Relaxed surfaces of La4Ni3O8 (I4/mmm)

Miller indices refer to the conventional cell with roughly a = 4.0 Å, c = 26.1 Å. A slab's termination, or an adsorbate's site, needn't be the most stable one. Unless it was free, the lattice is the bulk crystal's, which may come from another functional.

A (107) slab (24 La, 18 Ni and 48 O atoms, net moment 2 μB), relaxed in r2SCAN+U with the first 32 atoms held:
90
Lattice="8.0526 0 0 2.0131 19.0536 0 0 0 23.7697" pbc="T T F"
O 2.013 14.587 10.53
O 6.039 14.587 10.53
O 2.013 9.447 10.864
O 6.039 9.447 10.864
O 2.013 4.316 11.207
O 6.039 4.316 11.207
Ni 2.013 18.14 11.443
Ni 6.039 18.14 11.443
La 2.013 1.975 11.627
La 6.039 1.975 11.627
O 4.026 18.237 11.55
O 8.053 18.237 11.55
La 4.026 15.728 11.784
La 8.053 15.728 11.784
Ni 2.013 13.098 11.885
O 4.026 13.098 11.885
Ni 6.039 13.098 11.885
O 8.053 13.098 11.885
La 4.026 10.468 11.986
La 8.053 10.468 11.986
La 4.026 5.167 12.143
La 8.053 5.167 12.143
O 4.026 7.959 12.219
O 8.053 7.959 12.219
Ni 2.013 8.056 12.326
Ni 6.039 8.056 12.326
O 4.026 2.827 12.562
O 8.053 2.827 12.562
O 2.013 16.749 12.905
O 6.039 16.749 12.905
O 2.013 11.609 13.24
O 6.039 11.609 13.24
O 2.014 17.821 8.128
O 2.012 12.569 8.398
O 2.014 7.303 8.548
O 6.04 12.496 8.53
O 6.039 7.337 8.639
O 2.008 2.365 8.844
O 6.04 2.378 8.844
Ni 4.026 2.083 8.879
Ni 8.044 2.179 8.875
La 2.011 4.884 8.996
La 6.043 4.914 8.995
La 3.851 18.613 9.087
La 8.225 18.607 9.086
La 3.979 13.342 9.21
La 8.098 13.345 9.209
O 4.165 16.2 9.245
O 7.914 16.198 9.244
Ni 2.015 16.184 9.27
Ni 6.04 10.85 9.443
Ni 6.039 16.182 9.444
La 3.981 8.108 9.459
La 8.095 8.11 9.458
O 4.032 10.779 9.559
O 8.046 10.779 9.56
Ni 2.013 11.006 9.59
O 4.023 5.691 9.782
O 8.057 5.7 9.785
O 4.031 0.686 10.26
O 8.052 0.746 10.257
O 2.015 6.397 13.518
O 6.041 6.46 13.51
O 2.017 1.439 13.984
O 6.035 1.446 13.988
Ni 6.038 15.183 14.183
O 4.026 15.42 14.208
O 8.053 15.42 14.21
Ni 6.04 10.008 14.328
Ni 2.014 15.344 14.306
La 4.026 18.08 14.32
La 8.053 18.083 14.32
Ni 2.008 10.019 14.497
O 4.168 10.003 14.521
O 7.913 9.994 14.525
La 4.035 12.848 14.563
La 8.045 12.853 14.561
La 3.849 7.591 14.685
La 8.231 7.584 14.684
La 4.023 2.247 14.777
La 8.054 2.234 14.769
O 4.028 4.771 14.925
O 8.055 4.772 14.92
Ni 2.014 4.959 14.895
Ni 6.041 5.062 14.888
O 2.013 18.87 15.193
O 6.04 18.882 15.168
O 6.039 13.602 15.343
O 2.014 13.724 15.269
O 2.013 8.384 15.644

A (107) slab (24 La, 18 Ni and 48 O atoms), relaxed in r2SCAN+U with the first 32 atoms held:
90
Lattice="8.0526 0 0 2.0131 19.0536 0 0 0 23.7697" pbc="T T F"
O 2.013 14.587 10.53
O 6.039 14.587 10.53
O 2.013 9.447 10.864
O 6.039 9.447 10.864
O 2.013 4.316 11.207
O 6.039 4.316 11.207
Ni 2.013 18.14 11.443
Ni 6.039 18.14 11.443
La 2.013 1.975 11.627
La 6.039 1.975 11.627
O 4.026 18.237 11.55
O 8.053 18.237 11.55
La 4.026 15.728 11.784
La 8.053 15.728 11.784
Ni 2.013 13.098 11.885
O 4.026 13.098 11.885
Ni 6.039 13.098 11.885
O 8.053 13.098 11.885
La 4.026 10.468 11.986
La 8.053 10.468 11.986
La 4.026 5.167 12.143
La 8.053 5.167 12.143
O 4.026 7.959 12.219
O 8.053 7.959 12.219
Ni 2.013 8.056 12.326
Ni 6.039 8.056 12.326
O 4.026 2.827 12.562
O 8.053 2.827 12.562
O 2.013 16.749 12.905
O 6.039 16.749 12.905
O 2.013 11.609 13.24
O 6.039 11.609 13.24
O 2.013 17.83 8.126
O 2.013 12.562 8.402
O 6.04 12.502 8.528
O 2.014 7.314 8.601
O 6.039 7.325 8.574
O 2.009 2.368 8.849
O 6.04 2.373 8.848
Ni 4.027 2.081 8.878
Ni 8.049 2.181 8.876
La 2.01 4.897 8.995
La 6.042 4.909 8.999
La 3.854 18.614 9.087
La 8.225 18.612 9.086
La 3.983 13.344 9.208
La 8.097 13.346 9.208
O 4.164 16.198 9.244
O 7.915 16.197 9.244
Ni 2.014 16.191 9.272
La 8.052 8.116 9.45
Ni 6.04 16.182 9.445
La 4.029 8.114 9.451
Ni 6.04 10.865 9.466
O 4.029 10.774 9.558
O 8.05 10.774 9.559
Ni 2.013 11 9.585
O 4.023 5.694 9.782
O 8.056 5.705 9.787
O 4.028 0.685 10.257
O 8.052 0.748 10.259
O 2.015 6.407 13.46
O 6.04 6.484 13.595
O 2.017 1.443 13.984
O 6.037 1.453 13.99
Ni 6.039 15.199 14.189
O 4.024 15.428 14.211
O 8.056 15.429 14.212
Ni 2.013 15.334 14.307
La 4.023 18.081 14.315
La 8.057 18.084 14.315
Ni 2.012 9.953 14.417
O 4.108 10.032 14.53
O 7.973 10.029 14.532
Ni 6.04 10.102 14.471
La 4.071 12.848 14.561
La 8.008 12.85 14.561
La 3.925 7.589 14.674
La 8.156 7.586 14.673
La 4.024 2.245 14.776
La 8.056 2.236 14.769
O 4.018 4.788 14.915
O 8.064 4.788 14.914
Ni 2.013 4.988 14.876
Ni 6.041 5.05 14.916
O 2.014 13.696 15.242
O 2.013 18.877 15.193
O 6.04 18.886 15.162
O 6.04 13.637 15.366
O 2.014 8.363 15.578

A (107) slab (24 La, 18 Ni and 48 O atoms, net moment 2 μB), relaxed in r2SCAN+U with the first 32 atoms held:
90
Lattice="8.0526 0 0 2.0131 19.0536 0 0 0 23.7697" pbc="T T F"
O 2.013 14.587 9.322
O 6.039 14.587 9.322
O 2.013 9.447 9.656
O 6.039 9.447 9.656
O 2.013 4.316 9.999
O 6.039 4.316 9.999
Ni 2.013 18.14 10.235
Ni 6.039 18.14 10.235
O 4.026 18.237 10.342
O 8.053 18.237 10.342
La 2.013 1.975 10.419
La 6.039 1.975 10.419
La 4.026 15.728 10.576
La 8.053 15.728 10.576
Ni 2.013 13.098 10.677
O 4.026 13.098 10.677
Ni 6.039 13.098 10.677
O 8.053 13.098 10.677
La 4.026 10.468 10.777
La 8.053 10.468 10.777
La 4.026 5.167 10.935
La 8.053 5.167 10.935
O 4.026 7.959 11.011
O 8.053 7.959 11.011
Ni 2.013 8.056 11.118
Ni 6.039 8.056 11.118
O 4.026 2.827 11.354
O 8.053 2.827 11.354
O 2.013 16.749 11.697
O 6.039 16.749 11.697
O 2.013 11.609 12.032
O 6.039 11.609 12.032
O 2.013 17.833 6.907
O 2.013 12.514 7.233
O 6.039 7.303 7.346
O 6.039 12.433 7.335
O 2.014 7.33 7.401
O 2.011 2.367 7.644
O 6.042 2.358 7.649
Ni 4.024 2.085 7.672
Ni 8.056 2.189 7.671
La 2.011 4.916 7.79
La 6.042 4.903 7.792
La 3.85 18.615 7.873
La 8.229 18.619 7.873
La 4.005 13.326 8.001
La 8.074 13.325 8
O 4.166 16.198 8.026
O 7.912 16.199 8.025
Ni 2.013 16.194 8.065
La 4.053 8.125 8.226
La 8.026 8.127 8.225
Ni 6.04 16.187 8.236
O 4.126 10.811 8.386
O 7.952 10.812 8.386
Ni 6.039 10.904 8.388
Ni 2.013 11.014 8.427
O 4.027 5.707 8.575
O 8.052 5.717 8.58
O 4.025 0.688 9.046
O 8.054 0.755 9.05
O 2.014 6.4 12.246
O 6.038 6.481 12.389
O 2.013 1.43 12.777
O 6.04 1.436 12.78
Ni 6.039 15.178 12.925
Ni 2.013 15.29 12.959
O 3.926 15.391 12.965
O 8.153 15.391 12.965
La 4 18.067 13.127
La 8.079 18.068 13.127
Ni 2.011 9.946 13.213
O 4.105 10.031 13.331
O 7.975 10.031 13.331
Ni 6.041 10.11 13.269
La 4.047 12.865 13.353
La 8.032 12.866 13.353
La 3.927 7.589 13.465
La 8.153 7.583 13.464
La 4.025 2.225 13.564
La 8.054 2.241 13.56
O 4.02 4.785 13.709
O 8.061 4.797 13.705
Ni 2.018 4.986 13.67
Ni 6.036 5.044 13.707
O 2.014 13.765 14.021
O 2.013 18.896 14.003
O 6.039 18.868 13.952
O 6.039 13.68 14.119
O 2.013 8.354 14.371

A (107) slab with H added as an adsorbate (1 H, 24 La, 18 Ni and 48 O atoms, net moment 1 μB), relaxed in r2SCAN+U with the first 29 atoms held:
91
Lattice="8.0526 0 0 2.0131 19.0536 0 0 0 23.7697" pbc="T T F"
O 2.013 17.833 6.903
O 2.013 12.514 7.229
O 6.039 7.303 7.342
O 6.039 12.433 7.331
O 2.014 7.33 7.397
O 2.011 2.367 7.64
O 6.042 2.358 7.645
Ni 4.024 2.085 7.668
Ni 8.056 2.189 7.667
La 2.011 4.916 7.786
La 6.042 4.903 7.788
La 3.85 18.615 7.869
La 8.229 18.619 7.869
La 4.005 13.326 7.997
La 8.074 13.325 7.997
O 4.166 16.198 8.022
O 7.912 16.199 8.021
Ni 2.013 16.194 8.061
La 4.053 8.125 8.222
La 8.026 8.127 8.221
Ni 6.04 16.187 8.232
O 4.126 10.811 8.382
O 7.952 10.812 8.382
Ni 6.039 10.904 8.384
Ni 2.013 11.014 8.423
O 4.027 5.707 8.571
O 8.052 5.717 8.576
O 4.025 0.688 9.042
O 8.054 0.755 9.046
O 2.013 14.643 9.332
O 6.039 14.644 9.413
O 6.04 9.423 9.6
O 2.013 9.459 9.624
O 2.015 4.37 10.007
O 6.038 4.353 10.008
Ni 6.039 18.124 10.197
La 2.012 1.982 10.338
La 6.041 1.969 10.341
Ni 2.014 18.24 10.388
O 4.028 18.31 10.413
O 8.051 18.312 10.415
Ni 2.013 12.948 10.505
La 4.004 15.707 10.538
La 8.075 15.708 10.539
O 3.976 13.088 10.665
Ni 6.039 13.148 10.694
O 8.103 13.089 10.667
La 4.084 10.475 10.798
La 7.994 10.476 10.8
O 4.001 7.892 10.924
O 8.078 7.896 10.928
La 4.038 5.179 10.979
La 8.041 5.182 10.979
Ni 6.039 7.948 11.019
Ni 2.013 8.076 11.043
O 4.028 2.791 11.315
O 8.051 2.807 11.319
O 6.04 16.798 11.7
O 2.013 16.779 11.837
O 6.039 11.677 12.006
O 2.014 11.557 12.054
O 2.014 6.446 12.274
O 6.038 6.501 12.401
O 2.014 1.428 12.737
O 6.039 1.432 12.743
Ni 2.013 15.293 13.004
O 3.927 15.32 12.954
Ni 6.039 15.296 12.999
O 8.152 15.321 12.955
La 4.013 18.093 13.108
La 8.066 18.093 13.111
Ni 2.013 9.929 13.209
La 3.978 12.897 13.218
La 8.101 12.897 13.219
O 4.115 10.029 13.297
O 7.965 10.032 13.298
Ni 6.04 10.151 13.259
La 3.909 7.583 13.445
La 8.169 7.583 13.447
La 4.025 2.215 13.522
La 8.054 2.219 13.519
O 4.019 4.817 13.679
O 8.06 4.825 13.684
Ni 2.013 4.995 13.667
Ni 6.039 5.051 13.709
O 2.013 13.716 14.03
O 2.014 18.923 14.008
O 6.039 18.908 13.974
O 2.013 8.367 14.385
O 6.039 13.759 14.381
H 6.04 14.22 15.225

A (107) slab with H added as an adsorbate (1 H, 24 La, 18 Ni and 48 O atoms, net moment 3 μB), relaxed in r2SCAN+U with the first 29 atoms held:
91
Lattice="8.0526 0 0 2.0131 19.0536 0 0 0 23.7697" pbc="T T F"
O 2.013 17.833 6.903
O 2.013 12.514 7.229
O 6.039 7.303 7.342
O 6.039 12.433 7.331
O 2.014 7.33 7.397
O 2.011 2.367 7.64
O 6.042 2.358 7.645
Ni 4.024 2.085 7.668
Ni 8.056 2.189 7.667
La 2.011 4.916 7.786
La 6.042 4.903 7.788
La 3.85 18.615 7.869
La 8.229 18.619 7.869
La 4.005 13.326 7.997
La 8.074 13.325 7.997
O 4.166 16.198 8.022
O 7.912 16.199 8.021
Ni 2.013 16.194 8.061
La 4.053 8.125 8.222
La 8.026 8.127 8.221
Ni 6.04 16.187 8.232
O 4.126 10.811 8.382
O 7.952 10.812 8.382
Ni 6.039 10.904 8.384
Ni 2.013 11.014 8.423
O 4.027 5.707 8.571
O 8.052 5.717 8.576
O 4.025 0.688 9.042
O 8.054 0.755 9.046
O 2.014 14.643 9.354
O 6.038 14.655 9.485
O 2.01 9.44 9.606
O 6.04 9.413 9.585
O 6.043 4.342 10.014
O 2.011 4.361 10.012
La 6.015 1.942 10.346
La 2.038 1.955 10.342
Ni 6.039 18.239 10.355
Ni 2.015 18.277 10.398
Ni 2.013 12.964 10.546
La 4.013 15.735 10.478
La 8.07 15.737 10.478
O 3.989 18.324 10.466
O 8.09 18.325 10.469
O 4 13.094 10.652
O 8.078 13.094 10.652
La 4.066 10.488 10.804
La 8.01 10.49 10.803
Ni 6.039 13.247 10.814
O 3.998 7.885 10.928
O 8.076 7.881 10.938
La 4.041 5.211 10.957
La 8.043 5.164 10.973
Ni 6.038 7.946 11.014
Ni 2.01 8.07 11.04
O 4.028 2.838 11.34
O 8.052 2.764 11.34
O 6.04 16.844 11.848
O 6.037 11.608 11.896
O 2.012 16.82 11.866
O 2.014 11.519 12.015
O 2.016 6.436 12.281
O 6.028 6.49 12.405
O 2.077 1.405 12.803
O 5.977 1.41 12.813
Ni 6.038 15.17 12.893
O 3.92 15.353 12.92
O 8.156 15.358 12.919
Ni 2.01 15.294 12.987
La 3.944 18.039 13.009
La 8.136 18.037 13.014
Ni 2.014 9.931 13.198
Ni 6.035 10.153 13.243
O 4.117 10.018 13.316
O 7.958 10.025 13.313
La 4.025 12.897 13.331
La 8.055 12.895 13.332
La 3.906 7.594 13.449
La 8.159 7.609 13.435
La 8.055 2.192 13.518
La 4.024 2.37 13.524
O 4.012 4.805 13.704
O 8.056 4.777 13.707
Ni 1.981 4.999 13.674
Ni 6.068 5.05 13.719
O 2.011 13.743 14.039
O 2.015 18.888 13.971
O 6.04 13.655 14.089
O 2.007 8.373 14.381
O 6.035 18.819 14.386
H 6.028 18.585 15.318

A (107) slab with H added as an adsorbate (1 H, 24 La, 18 Ni and 48 O atoms, net moment 1 μB), relaxed in r2SCAN+U with the first 29 atoms held:
91
Lattice="8.0526 0 0 2.0131 19.0536 0 0 0 23.7697" pbc="T T F"
O 2.013 17.833 6.903
O 2.013 12.514 7.229
O 6.039 7.303 7.342
O 6.039 12.433 7.331
O 2.014 7.33 7.397
O 2.011 2.367 7.64
O 6.042 2.358 7.645
Ni 4.024 2.085 7.668
Ni 8.056 2.189 7.667
La 2.011 4.916 7.786
La 6.042 4.903 7.788
La 3.85 18.615 7.869
La 8.229 18.619 7.869
La 4.005 13.326 7.997
La 8.074 13.325 7.997
O 4.166 16.198 8.022
O 7.912 16.199 8.021
Ni 2.013 16.194 8.061
La 4.053 8.125 8.222
La 8.026 8.127 8.221
Ni 6.04 16.187 8.232
O 4.126 10.811 8.382
O 7.952 10.812 8.382
Ni 6.039 10.904 8.384
Ni 2.013 11.014 8.423
O 4.027 5.707 8.571
O 8.052 5.717 8.576
O 4.025 0.688 9.042
O 8.054 0.755 9.046
O 2.013 14.66 9.327
O 6.039 14.668 9.448
O 2.015 9.437 9.615
O 6.039 9.409 9.58
O 6.032 4.342 10.012
O 2.021 4.362 10.013
Ni 6.039 18.118 10.175
La 2.007 1.976 10.339
La 6.046 1.962 10.342
Ni 2.014 18.271 10.396
O 4.05 18.33 10.418
O 8.028 18.331 10.42
La 3.954 15.671 10.535
La 8.125 15.672 10.535
O 4.011 13.114 10.632
O 8.068 13.116 10.632
Ni 2.013 13.066 10.67
La 4.057 10.511 10.795
La 8.022 10.51 10.797
Ni 6.039 13.253 10.816
O 4.003 7.866 10.937
O 8.079 7.875 10.935
La 4.038 5.186 10.979
La 8.038 5.218 10.964
Ni 6.04 7.947 11.014
Ni 2.015 8.068 11.039
O 4.028 2.748 11.336
O 8.051 2.825 11.324
O 6.039 16.85 11.732
O 2.013 16.877 11.834
O 6.039 11.597 11.876
O 2.012 11.52 12.021
O 2.012 6.426 12.284
O 6.046 6.474 12.405
O 1.96 1.381 12.783
O 6.092 1.383 12.789
Ni 6.04 15.122 12.887
O 4.046 15.367 12.937
O 8.032 15.368 12.938
Ni 2.013 15.182 12.993
La 4.1 17.993 13
La 7.979 17.993 13.005
Ni 2.012 9.934 13.205
Ni 6.043 10.149 13.228
O 4.123 10.015 13.312
O 7.957 10.009 13.316
La 3.919 7.623 13.434
La 8.169 7.606 13.443
La 4.016 12.876 13.394
La 8.064 12.877 13.394
La 4.025 2.177 13.518
La 8.055 2.345 13.505
O 4.023 4.728 13.703
O 8.065 4.771 13.696
Ni 2.045 4.979 13.667
Ni 6.012 5.025 13.708
O 6.038 18.833 13.937
O 6.04 13.588 14.138
O 2.014 13.601 14.182
O 2.017 8.366 14.386
O 2.014 18.824 14.369
H 2.017 18.587 15.301

A (107) slab with H added as an adsorbate (1 H, 24 La, 18 Ni and 48 O atoms, net moment 1.6 μB), relaxed in r2SCAN+U with the first 29 atoms held:
91
Lattice="8.0526 0 0 2.0131 19.0536 0 0 0 23.7697" pbc="T T F"
O 2.013 17.833 6.903
O 2.013 12.514 7.229
O 6.039 7.303 7.342
O 6.039 12.433 7.331
O 2.014 7.33 7.397
O 2.011 2.367 7.64
O 6.042 2.358 7.645
Ni 4.024 2.085 7.668
Ni 8.056 2.189 7.667
La 2.011 4.916 7.786
La 6.042 4.903 7.788
La 3.85 18.615 7.869
La 8.229 18.619 7.869
La 4.005 13.326 7.997
La 8.074 13.325 7.997
O 4.166 16.198 8.022
O 7.912 16.199 8.021
Ni 2.013 16.194 8.061
La 4.053 8.125 8.222
La 8.026 8.127 8.221
Ni 6.04 16.187 8.232
O 4.126 10.811 8.382
O 7.952 10.812 8.382
Ni 6.039 10.904 8.384
Ni 2.013 11.014 8.423
O 4.027 5.707 8.571
O 8.052 5.717 8.576
O 4.025 0.688 9.042
O 8.054 0.755 9.046
O 2.013 14.656 9.345
O 6.037 14.671 9.461
O 6.04 9.416 9.579
O 2.013 9.451 9.589
O 6.033 4.35 10.015
O 2.021 4.357 10.012
Ni 6.039 18.156 10.229
La 2.013 1.99 10.338
La 6.043 1.978 10.342
Ni 2.013 18.264 10.409
O 4.025 18.309 10.442
O 8.054 18.311 10.44
Ni 2.012 12.955 10.536
La 3.973 15.7 10.507
La 8.103 15.703 10.51
O 4.002 13.121 10.639
O 8.074 13.124 10.639
La 4.046 10.456 10.808
La 8.032 10.452 10.812
Ni 6.039 13.241 10.797
O 4.023 7.876 10.922
O 8.058 7.878 10.927
Ni 2.014 7.975 10.95
La 4.035 5.209 10.985
La 8.046 5.235 10.97
Ni 6.04 7.924 11.003
O 4.031 2.76 11.331
O 8.051 2.829 11.325
O 6.041 16.827 11.786
O 6.039 11.608 11.865
O 2.009 16.868 11.888
O 2.009 11.564 11.999
O 2.022 6.421 12.311
O 6.036 6.483 12.422
O 1.967 1.388 12.781
O 6.091 1.384 12.788
Ni 6.037 15.144 12.881
O 3.932 15.383 12.93
O 8.145 15.38 12.932
Ni 2.012 15.331 13.009
La 4.105 18.033 13.023
La 7.97 18.031 13.034
Ni 2.006 10.033 13.298
O 4.132 10.09 13.321
O 7.945 10.073 13.324
Ni 6.043 10.204 13.267
La 4.008 12.856 13.33
La 8.069 12.86 13.329
La 3.893 7.694 13.419
La 8.198 7.655 13.432
La 4.028 2.208 13.517
La 8.057 2.369 13.505
O 4.026 4.69 13.72
O 8.067 4.77 13.695
Ni 2.052 4.977 13.683
Ni 6.007 5.033 13.716
O 2.014 13.771 14.026
O 6.037 18.841 13.976
O 6.038 13.624 14.058
O 2.016 8.389 14.413
O 2.017 18.845 14.382
H 2.017 18.557 15.3

A (107) slab with H added as an adsorbate (1 H, 24 La, 18 Ni and 48 O atoms, net moment 3 μB), relaxed in r2SCAN+U with the first 29 atoms held:
91
Lattice="8.0526 0 0 2.0131 19.0536 0 0 0 23.7697" pbc="T T F"
O 2.013 17.833 6.903
O 2.013 12.514 7.229
O 6.039 7.303 7.342
O 6.039 12.433 7.331
O 2.014 7.33 7.397
O 2.011 2.367 7.64
O 6.042 2.358 7.645
Ni 4.024 2.085 7.668
Ni 8.056 2.189 7.667
La 2.011 4.916 7.786
La 6.042 4.903 7.788
La 3.85 18.615 7.869
La 8.229 18.619 7.869
La 4.005 13.326 7.997
La 8.074 13.325 7.997
O 4.166 16.198 8.022
O 7.912 16.199 8.021
Ni 2.013 16.194 8.061
La 4.053 8.125 8.222
La 8.026 8.127 8.221
Ni 6.04 16.187 8.232
O 4.126 10.811 8.382
O 7.952 10.812 8.382
Ni 6.039 10.904 8.384
Ni 2.013 11.014 8.423
O 4.027 5.707 8.571
O 8.052 5.717 8.576
O 4.025 0.688 9.042
O 8.054 0.755 9.046
O 2.013 14.627 9.331
O 6.04 14.638 9.413
O 6.04 9.423 9.592
O 2.013 9.451 9.618
O 2.016 4.371 10.008
O 6.037 4.353 10.01
Ni 6.039 18.111 10.197
La 2.013 1.978 10.336
La 6.039 1.966 10.338
Ni 2.013 18.254 10.38
O 4.045 18.324 10.411
O 8.033 18.326 10.413
Ni 2.013 12.976 10.568
O 4.006 13.075 10.634
O 8.074 13.075 10.636
La 3.956 15.714 10.551
La 8.122 15.715 10.551
La 4.063 10.473 10.794
La 8.016 10.473 10.794
Ni 6.04 13.235 10.762
O 4 7.887 10.924
O 8.079 7.892 10.928
La 4.038 5.174 10.98
La 8.041 5.176 10.979
Ni 6.039 7.958 11.026
Ni 2.013 8.069 11.043
O 4.028 2.786 11.318
O 8.051 2.806 11.32
O 6.039 16.764 11.693
O 2.012 16.804 11.755
O 6.04 11.634 11.919
O 2.017 11.572 12.066
O 2.013 6.445 12.278
O 6.038 6.506 12.407
O 2.011 1.422 12.737
O 6.041 1.426 12.744
Ni 6.039 15.115 12.877
Ni 2.012 15.201 13.033
O 4.014 15.245 12.953
O 8.063 15.249 12.955
La 4.001 18.085 13.081
La 8.078 18.085 13.084
Ni 2.013 9.933 13.205
Ni 6.04 10.128 13.224
O 4.124 10.022 13.293
O 7.958 10.028 13.293
La 4.092 12.84 13.297
La 7.984 12.84 13.297
La 3.907 7.577 13.447
La 8.172 7.575 13.447
La 4.024 2.195 13.522
La 8.054 2.213 13.519
O 4.019 4.809 13.68
O 8.061 4.82 13.684
Ni 2.016 4.989 13.668
Ni 6.037 5.049 13.709
O 6.039 18.881 13.943
O 2.014 18.908 14
O 6.04 13.543 14.14
O 2.013 8.373 14.381
O 2.013 13.565 14.481
H 2.014 14.04 15.318

A (107) slab with H added as an adsorbate (1 H, 24 La, 18 Ni and 48 O atoms, net moment 1 μB), relaxed in r2SCAN+U with the first 29 atoms held:
91
Lattice="8.0526 0 0 2.0131 19.0536 0 0 0 23.7697" pbc="T T F"
O 2.013 17.833 6.903
O 2.013 12.514 7.229
O 6.039 7.303 7.342
O 6.039 12.433 7.331
O 2.014 7.33 7.397
O 2.011 2.367 7.64
O 6.042 2.358 7.645
Ni 4.024 2.085 7.668
Ni 8.056 2.189 7.667
La 2.011 4.916 7.786
La 6.042 4.903 7.788
La 3.85 18.615 7.869
La 8.229 18.619 7.869
La 4.005 13.326 7.997
La 8.074 13.325 7.997
O 4.166 16.198 8.022
O 7.912 16.199 8.021
Ni 2.013 16.194 8.061
La 4.053 8.125 8.222
La 8.026 8.127 8.221
Ni 6.04 16.187 8.232
O 4.126 10.811 8.382
O 7.952 10.812 8.382
Ni 6.039 10.904 8.384
Ni 2.013 11.014 8.423
O 4.027 5.707 8.571
O 8.052 5.717 8.576
O 4.025 0.688 9.042
O 8.054 0.755 9.046
O 2.014 14.639 9.334
O 6.038 14.643 9.407
O 6.039 9.438 9.595
O 2.013 9.475 9.606
O 2.015 4.364 10.007
O 6.038 4.364 10.011
Ni 6.039 18.119 10.204
La 2.013 2.007 10.338
La 6.04 2 10.341
Ni 2.014 18.247 10.386
O 4.028 18.297 10.425
O 8.052 18.301 10.427
Ni 2.013 12.974 10.545
La 3.975 15.715 10.533
La 8.104 15.713 10.532
O 8.064 13.103 10.647
O 4.015 13.106 10.654
La 4.026 10.415 10.804
La 8.053 10.416 10.804
Ni 6.039 13.237 10.757
Ni 2.013 7.941 10.919
O 4.027 7.888 10.909
O 8.052 7.891 10.913
La 4.032 5.217 10.986
La 8.047 5.218 10.986
Ni 6.039 7.934 11.007
O 4.028 2.799 11.311
O 8.051 2.813 11.314
O 6.041 16.75 11.709
O 2.014 16.718 11.798
O 6.039 11.666 11.928
O 2.013 11.673 12.078
O 2.015 6.431 12.31
O 6.037 6.516 12.425
O 2.015 1.436 12.74
O 6.037 1.439 12.744
Ni 6.038 15.146 12.875
O 8.17 15.289 12.946
Ni 2.016 15.306 13.023
O 3.913 15.308 12.965
La 4.016 18.119 13.104
La 8.061 18.122 13.102
Ni 6.039 10.172 13.25
O 4.139 10.114 13.296
O 7.939 10.113 13.296
La 4.099 12.78 13.266
La 7.979 12.781 13.264
La 3.864 7.655 13.427
La 8.215 7.654 13.427
Ni 2.013 10.089 13.352
La 4.025 2.256 13.516
La 8.054 2.256 13.512
O 4.018 4.783 13.682
O 8.06 4.791 13.687
Ni 2.013 4.98 13.679
Ni 6.041 5.054 13.709
O 2.012 18.9 13.991
O 6.04 18.882 13.961
O 6.038 13.625 14.078
O 2.014 13.841 14.309
O 2.013 8.407 14.418
H 2.018 14.281 15.165

A (107) slab with H added as an adsorbate (1 H, 24 La, 18 Ni and 48 O atoms, net moment 1 μB), relaxed in r2SCAN+U with the first 29 atoms held:
91
Lattice="8.0526 0 0 2.0131 19.0536 0 0 0 23.7697" pbc="T T F"
O 2.013 17.833 6.903
O 2.013 12.514 7.229
O 6.039 7.303 7.342
O 6.039 12.433 7.331
O 2.014 7.33 7.397
O 2.011 2.367 7.64
O 6.042 2.358 7.645
Ni 4.024 2.085 7.668
Ni 8.056 2.189 7.667
La 2.011 4.916 7.786
La 6.042 4.903 7.788
La 3.85 18.615 7.869
La 8.229 18.619 7.869
La 4.005 13.326 7.997
La 8.074 13.325 7.997
O 4.166 16.198 8.022
O 7.912 16.199 8.021
Ni 2.013 16.194 8.061
La 4.053 8.125 8.222
La 8.026 8.127 8.221
Ni 6.04 16.187 8.232
O 4.126 10.811 8.382
O 7.952 10.812 8.382
Ni 6.039 10.904 8.384
Ni 2.013 11.014 8.423
O 4.027 5.707 8.571
O 8.052 5.717 8.576
O 4.025 0.688 9.042
O 8.054 0.755 9.046
O 2.013 14.642 9.333
O 6.039 14.639 9.412
O 6.039 9.428 9.596
O 2.013 9.457 9.633
O 2.015 4.371 10.009
O 6.037 4.353 10.01
Ni 6.039 18.113 10.195
La 2.013 1.98 10.334
La 6.039 1.966 10.337
Ni 2.014 18.25 10.375
O 4.046 18.325 10.411
O 8.033 18.327 10.413
La 3.966 15.713 10.543
La 8.113 15.713 10.544
Ni 2.014 13.074 10.679
O 4.016 13.089 10.661
O 8.063 13.091 10.663
La 4.052 10.48 10.787
La 8.027 10.482 10.788
Ni 6.04 13.249 10.78
O 4 7.888 10.925
O 8.079 7.893 10.929
La 4.038 5.177 10.979
La 8.04 5.178 10.979
Ni 6.039 7.958 11.024
Ni 2.013 8.071 11.046
O 4.028 2.788 11.317
O 8.051 2.804 11.319
O 6.04 16.769 11.696
O 2.012 16.787 11.764
O 6.04 11.647 11.937
O 2.014 11.585 12.098
O 2.014 6.445 12.28
O 6.039 6.506 12.409
O 2.013 1.425 12.737
O 6.04 1.429 12.744
Ni 6.039 15.127 12.879
Ni 2.014 15.175 12.969
O 4.013 15.268 12.96
O 8.066 15.268 12.962
La 4.01 18.088 13.074
La 8.068 18.088 13.077
Ni 2.013 9.941 13.219
Ni 6.04 10.131 13.227
O 4.123 10.028 13.296
O 7.957 10.03 13.298
La 4.106 12.835 13.292
La 7.972 12.838 13.295
La 3.907 7.582 13.444
La 8.172 7.583 13.445
La 4.024 2.207 13.52
La 8.054 2.214 13.517
O 4.018 4.806 13.677
O 8.061 4.812 13.683
Ni 2.013 4.987 13.666
Ni 6.039 5.046 13.708
O 6.039 18.881 13.944
O 2.013 18.895 13.994
O 6.039 13.569 14.147
O 2.013 8.374 14.386
O 2.014 13.622 14.436
H 2.017 14.103 15.269
